Relaxed structures: Fm-3m NbN(100) on Pm-3m CsBr(100)

4 cells of NbN(100) on 2 of CsBr(100), with [01-1] along [011]; the film is strained by −3.0% and −3.0% in the plane and +1.3% along its normal. The learned potential PET-MAD placed the film on the substrate, for up to three pairs of terminations. DFT then relaxed up to 6 Å on each side of the interface, with the rest of the substrate held and the rest of the film rigid, and the same atoms of each slab alone.

The interface (10 Br, 10 Cs, 24 N and 24 Nb atoms), relaxed in r2SCAN+rVV10:
68
Lattice="4.2709 4.2709 0 -4.2709 4.2709 0 0 0 48" pbc="T T F"
Br 2.132 2.138 6.63
Cs 0 0 8.438
Cs 0.005 4.277 8.433
Br -2.133 2.137 10.48
Br 2.132 2.137 10.69
Cs 0 0 12.711
Cs 0 4.271 12.711
Br -2.135 2.135 14.846
Br 2.135 2.135 14.846
Cs 0 0 16.982
Cs 0 4.271 16.982
Br -2.135 2.135 19.117
Br 2.135 2.135 19.117
Cs 0 0 21.252
Cs 0 4.271 21.252
Br -2.138 2.138 23.286
Br 2.135 2.138 23.483
Cs -0.004 0.011 25.521
Cs -0.003 4.269 25.528
Br 2.123 6.411 27.164
N 0.001 2.145 29.721
N -2.148 4.292 29.72
N 2.122 4.265 29.724
N -0.027 6.416 29.722
Nb 2.123 6.415 29.993
Nb 2.122 2.142 30.066
Nb -0.014 4.279 30.084
Nb 4.259 4.279 30.084
Nb -0.021 2.142 32.019
Nb -2.149 4.274 32.019
Nb 2.122 4.288 32.02
Nb -0.006 6.413 32.02
N 2.122 2.143 32.252
N -0.013 4.281 32.252
N 4.258 4.281 32.251
N 2.122 6.414 32.265
N -0.014 2.144 34.32
N -2.149 4.28 34.319
N 2.122 4.28 34.321
N -0.013 6.415 34.321
Nb 2.122 2.146 34.603
Nb -0.013 4.277 34.605
Nb 4.258 4.277 34.605
Nb 2.122 6.417 34.609
Nb -0.013 2.144 36.721
N 2.122 2.143 36.722
Nb -2.148 4.279 36.721
N -0.014 4.279 36.722
Nb 2.123 4.279 36.721
N 4.257 4.279 36.722
Nb -0.013 6.415 36.721
N 2.122 6.414 36.722
N -0.01 2.143 38.901
N -2.145 4.279 38.901
N 2.126 4.279 38.901
N -0.01 6.414 38.901
Nb -0.009 0.009 39.128
Nb -2.144 2.144 39.128
Nb 2.126 2.144 39.128
Nb -0.009 4.28 39.128
Nb -0.002 2.141 41.065
Nb -2.137 4.276 41.065
Nb 2.134 4.276 41.065
Nb -0.002 6.412 41.065
N -0.002 0.006 41.371
N -2.137 2.142 41.371
N 2.134 2.142 41.371
N -0.002 4.277 41.371

The slab of Pm-3m CsBr(100) alone (10 Br and 10 Cs atoms), relaxed in r2SCAN+rVV10:
20
Lattice="4.2709 4.2709 0 -4.2709 4.2709 0 0 0 34.56" pbc="T T F"
Br 2.132 2.138 6.928
Cs 0 0 8.735
Cs 0.005 4.277 8.731
Br -2.133 2.137 10.777
Br 2.132 2.137 10.987
Cs 0 0 13.008
Cs 0 4.271 13.008
Br -2.135 2.135 15.143
Br 2.135 2.135 15.143
Cs 0 0 17.279
Cs 0 4.271 17.279
Br -2.135 2.135 19.414
Br 2.135 2.135 19.414
Cs 0 0 21.55
Cs 0 4.271 21.55
Br 2.134 6.405 23.572
Br 2.135 2.135 23.797
Cs 0 4.268 25.828
Cs 0 8.54 25.829
Br 2.133 6.404 27.585

The strained slab of Fm-3m NbN(100) alone (24 N and 24 Nb atoms), relaxed in r2SCAN+rVV10:
48
Lattice="4.2709 4.2709 0 -4.2709 4.2709 0 0 0 25.6" pbc="T T F"
N -0.006 2.157 6.904
N -2.141 4.291 6.904
N 2.13 4.291 6.904
N -0.006 6.428 6.904
Nb -0.006 0.02 7.272
Nb -2.141 2.157 7.272
Nb 2.13 2.157 7.272
Nb -0.006 4.291 7.272
Nb -0.006 2.15 9.222
Nb -2.142 4.297 9.222
Nb 2.129 4.297 9.222
Nb -0.007 6.421 9.221
N -0.007 0.016 9.45
N -2.142 2.161 9.45
N 2.129 2.161 9.45
N -0.007 4.287 9.45
N -0.006 2.154 11.513
N -2.142 4.294 11.513
N 2.129 4.294 11.513
N -0.006 6.425 11.512
Nb -0.006 0.019 11.8
Nb -2.142 2.158 11.799
Nb 2.13 2.158 11.799
Nb -0.006 4.29 11.8
N -0.009 0.019 13.915
N -2.145 2.154 13.915
Nb -0.008 2.155 13.914
N 2.126 2.154 13.915
Nb -2.144 4.29 13.914
N -0.009 4.29 13.915
Nb 2.127 4.29 13.914
Nb -0.008 6.426 13.914
N -0.005 2.154 16.094
N -2.141 4.29 16.094
N 2.13 4.29 16.094
N -0.005 6.425 16.094
Nb -0.005 0.02 16.321
Nb -2.14 2.156 16.321
Nb 2.131 2.155 16.321
Nb -0.004 4.291 16.321
Nb 0.003 2.152 18.258
Nb -2.133 4.287 18.258
Nb 2.138 4.287 18.258
Nb 0.003 6.423 18.258
N 0.003 0.017 18.564
N -2.133 2.153 18.564
N 2.138 2.153 18.564
N 0.003 4.288 18.564

The interface (10 Br, 10 Cs, 24 N and 24 Nb atoms), relaxed in r2SCAN+rVV10:
68
Lattice="4.2709 4.2709 0 -4.2709 4.2709 0 0 0 48" pbc="T T F"
Cs 0.006 8.532 6.548
Br -2.125 2.131 8.317
Br -2.134 6.403 8.315
Cs 0.006 4.268 10.345
Cs -4.267 4.268 10.597
Br -2.135 2.135 12.613
Br 2.135 2.135 12.613
Cs 0 0 14.749
Cs 0 4.271 14.749
Br -2.135 2.135 16.884
Br 2.135 2.135 16.884
Cs 0 0 19.02
Cs 0 4.271 19.02
Br -2.135 2.135 21.155
Br 2.135 2.135 21.155
Cs 0.001 4.268 23.12
Cs 4.267 4.267 23.455
Br -2.137 6.4 25.41
Br 2.13 6.399 25.41
Cs -0.005 4.262 26.968
N 0.017 2.095 29.88
N -2.114 4.226 29.881
N 2.148 4.226 29.88
N 0.017 6.358 29.88
Nb -2.119 6.361 30.238
Nb 2.152 6.36 30.238
Nb 0.017 8.498 30.23
Nb 0.017 4.226 30.28
Nb 0.017 2.086 32.194
Nb -2.121 4.227 32.194
Nb 2.155 4.227 32.194
Nb 0.017 6.362 32.194
N 0.017 4.226 32.447
N -2.118 6.361 32.42
N 2.152 6.361 32.421
N 0.017 8.497 32.413
N 0.017 2.093 34.485
N -2.12 4.222 34.485
N 2.154 4.222 34.484
N 0.017 6.367 34.484
Nb 0.017 4.23 34.775
Nb -2.118 6.357 34.776
Nb 2.152 6.357 34.776
Nb 0.017 8.5 34.777
Nb 0.019 2.09 36.889
Nb -2.117 4.225 36.889
N 0.018 4.224 36.89
Nb 2.154 4.225 36.889
N -2.117 6.36 36.89
Nb 0.019 6.361 36.889
N 2.154 6.36 36.89
N 0.018 8.495 36.89
N 0.022 2.089 39.069
N -2.114 4.224 39.069
N 2.157 4.224 39.069
N 0.022 6.36 39.069
Nb 0.023 4.226 39.296
Nb -2.113 6.361 39.296
Nb 2.158 6.361 39.296
Nb 0.023 8.497 39.296
Nb 0.03 2.086 41.233
Nb -2.106 4.222 41.233
Nb 2.165 4.222 41.233
Nb 0.03 6.357 41.233
N 0.03 4.223 41.539
N -2.106 6.359 41.539
N 2.165 6.359 41.539
N 0.03 8.494 41.539

The slab of Pm-3m CsBr(100) alone (10 Br and 10 Cs atoms), relaxed in r2SCAN+rVV10:
20
Lattice="4.2709 4.2709 0 -4.2709 4.2709 0 0 0 34.56" pbc="T T F"
Cs 0.006 8.532 6.944
Br -2.125 2.131 8.713
Br -2.134 6.403 8.71
Cs 0.006 4.268 10.741
Cs -4.267 4.268 10.992
Br -2.135 2.135 13.009
Br 2.135 2.135 13.009
Cs 0 0 15.145
Cs 0 4.271 15.145
Br -2.135 2.135 17.28
Br 2.135 2.135 17.28
Cs 0 0 19.416
Cs 0 4.271 19.416
Br -2.135 2.135 21.551
Br 2.135 2.135 21.551
Cs 0.001 4.27 23.559
Cs 4.267 4.268 23.828
Br 2.131 2.132 25.845
Br 2.13 6.403 25.845
Cs -0.006 4.266 27.522
